Relaxed structures: P4/mmm MnGa(001) on F-43m AlP(100)

4 cells of MnGa(001) on 2 of AlP(100), with [010] along [001]; the film is strained by −1.2% and −1.2% in the plane and +1.4% along its normal. The learned potential PET-MAD placed the film on the substrate, for up to three pairs of terminations. DFT then relaxed up to 6 Å on each side of the interface, with the rest of the substrate held and the rest of the film rigid, and the same atoms of each slab alone.

The interface (14 Al, 16 Ga, 16 Mn and 14 P atoms), relaxed in r2SCAN+rVV10:
60
Lattice="3.8633 3.8633 0 -3.8633 3.8633 0 0 0 44.8" pbc="T T F"
P -1.929 3.616 7.008
P 1.932 4.116 7.009
Al -1.928 5.798 7.036
Al -3.862 3.863 8.416
Al 0 3.86 8.419
P 0.017 1.929 9.809
P -0.017 5.794 9.807
Al -1.929 5.796 11.184
Al 1.932 5.794 11.159
P -1.932 3.863 12.536
P 1.932 3.863 12.536
Al 0 0 13.902
Al 0 3.863 13.902
P 0 1.932 15.268
P 0 5.795 15.268
Al -1.932 1.932 16.634
Al 1.932 1.932 16.634
P -1.932 3.863 18
P 1.932 3.863 18
Al 0 3.864 19.372
Al 0 7.725 19.372
P 0.167 1.931 20.695
P -0.167 5.794 20.698
Al -1.931 1.931 21.62
Al 0.374 1.931 23.069
Al -0.368 5.794 23.071
P -1.93 3.827 23.215
P 1.933 3.899 23.215
Mn -1.931 1.931 24.744
Mn -3.862 3.863 24.857
Mn 0.001 3.862 24.858
Mn -1.93 5.794 25.062
Ga -0.039 1.931 26.721
Ga -1.931 3.823 26.739
Ga 1.933 3.902 26.739
Ga 0.041 5.794 26.721
Mn -1.931 5.794 28.543
Mn -1.931 1.931 28.594
Mn -3.862 3.863 28.576
Mn 0.001 3.863 28.576
Ga 0.001 1.931 30.404
Ga -1.931 3.863 30.404
Ga 1.933 3.863 30.404
Ga 0.001 5.794 30.404
Mn -1.931 1.931 32.249
Mn -3.862 3.863 32.249
Mn 0.001 3.863 32.249
Mn -1.931 5.794 32.249
Ga 0.001 1.931 34.095
Ga -1.931 3.863 34.095
Ga 1.933 3.863 34.095
Ga 0.001 5.794 34.095
Mn -1.931 1.931 35.94
Mn -3.862 3.863 35.94
Mn 0.001 3.863 35.94
Mn -1.931 5.794 35.94
Ga 0.001 1.931 37.786
Ga -1.931 3.863 37.786
Ga 1.933 3.863 37.786
Ga 0.001 5.794 37.786

The strained slab of P4/mmm MnGa(001) alone (16 Ga and 16 Mn atoms), relaxed in r2SCAN+rVV10:
32
Lattice="3.8633 3.8633 0 -3.8633 3.8633 0 0 0 25.92" pbc="T T F"
Mn -1.93 1.931 6.516
Mn -3.862 3.862 6.516
Mn 0.001 3.862 6.516
Mn -1.93 5.794 6.516
Ga 0.001 1.931 8.365
Ga -1.93 3.862 8.365
Ga 1.933 3.862 8.365
Ga 0.002 5.794 8.365
Mn -1.93 1.931 10.201
Mn -3.862 3.862 10.201
Mn 0.002 3.862 10.201
Mn -1.93 5.794 10.201
Ga 0.001 1.931 12.037
Ga -1.93 3.862 12.037
Ga 1.933 3.862 12.037
Ga 0.002 5.794 12.037
Mn -1.93 1.931 13.883
Mn -3.862 3.862 13.883
Mn 0.002 3.862 13.883
Mn -1.93 5.794 13.883
Ga 0.001 1.931 15.728
Ga -1.93 3.862 15.728
Ga 1.933 3.862 15.728
Ga 0.002 5.794 15.728
Mn -1.93 1.931 17.574
Mn -3.862 3.862 17.574
Mn 0.002 3.862 17.574
Mn -1.93 5.794 17.574
Ga 0.001 1.931 19.419
Ga -1.93 3.862 19.419
Ga 1.933 3.862 19.419
Ga 0.002 5.794 19.419

The interface (14 Al, 16 Ga, 16 Mn and 14 P atoms), relaxed in r2SCAN+rVV10:
60
Lattice="3.8633 3.8633 0 -3.8633 3.8633 0 0 0 48" pbc="T T F"
P -1.93 3.85 7.427
Al -3.37 3.862 9.119
Al -0.495 3.865 9.123
P 0.002 1.931 10.391
P -0.004 5.797 10.394
Al 1.932 1.963 11.774
Al 1.933 5.763 11.77
P -1.931 3.861 13.111
P 1.931 3.864 13.15
Al 0 0 14.491
Al 0 3.863 14.491
P 0 1.932 15.857
P 0 5.795 15.857
Al -1.932 1.932 17.223
Al 1.932 1.932 17.223
P -1.932 3.863 18.589
P 1.932 3.863 18.589
Al 0 0 19.955
Al 0 3.863 19.955
P -0.025 1.932 21.323
P 0.025 5.795 21.323
Al 1.932 1.934 22.64
Al -1.931 1.933 22.75
P 1.93 3.794 24.08
P -1.933 3.937 24.078
Al -0.002 0.01 25.564
Al -0.004 3.868 25.564
P 1.92 5.8 26.291
Mn -0.062 1.936 27.636
Mn 1.923 3.816 27.649
Mn -1.941 3.919 27.65
Mn 0.042 5.799 27.638
Ga 1.922 1.936 29.465
Ga -0.009 3.867 29.495
Ga 3.854 3.868 29.495
Ga 1.923 5.799 29.522
Mn -0.014 1.936 31.338
Mn -1.941 3.875 31.332
Mn 1.922 3.861 31.332
Mn -0.005 5.799 31.337
Ga 1.923 1.936 33.162
Ga -0.009 3.868 33.162
Ga 3.854 3.868 33.162
Ga 1.923 5.799 33.162
Mn -0.009 1.936 35.008
Mn -1.941 3.868 35.008
Mn 1.923 3.868 35.008
Mn -0.009 5.799 35.008
Ga 1.923 1.936 36.853
Ga -0.009 3.868 36.853
Ga 3.854 3.868 36.853
Ga 1.923 5.799 36.853
Mn -0.009 1.936 38.699
Mn -1.941 3.868 38.699
Mn 1.923 3.868 38.699
Mn -0.009 5.799 38.699
Ga 1.923 1.936 40.544
Ga -0.009 3.868 40.544
Ga 3.854 3.868 40.544
Ga 1.923 5.799 40.544
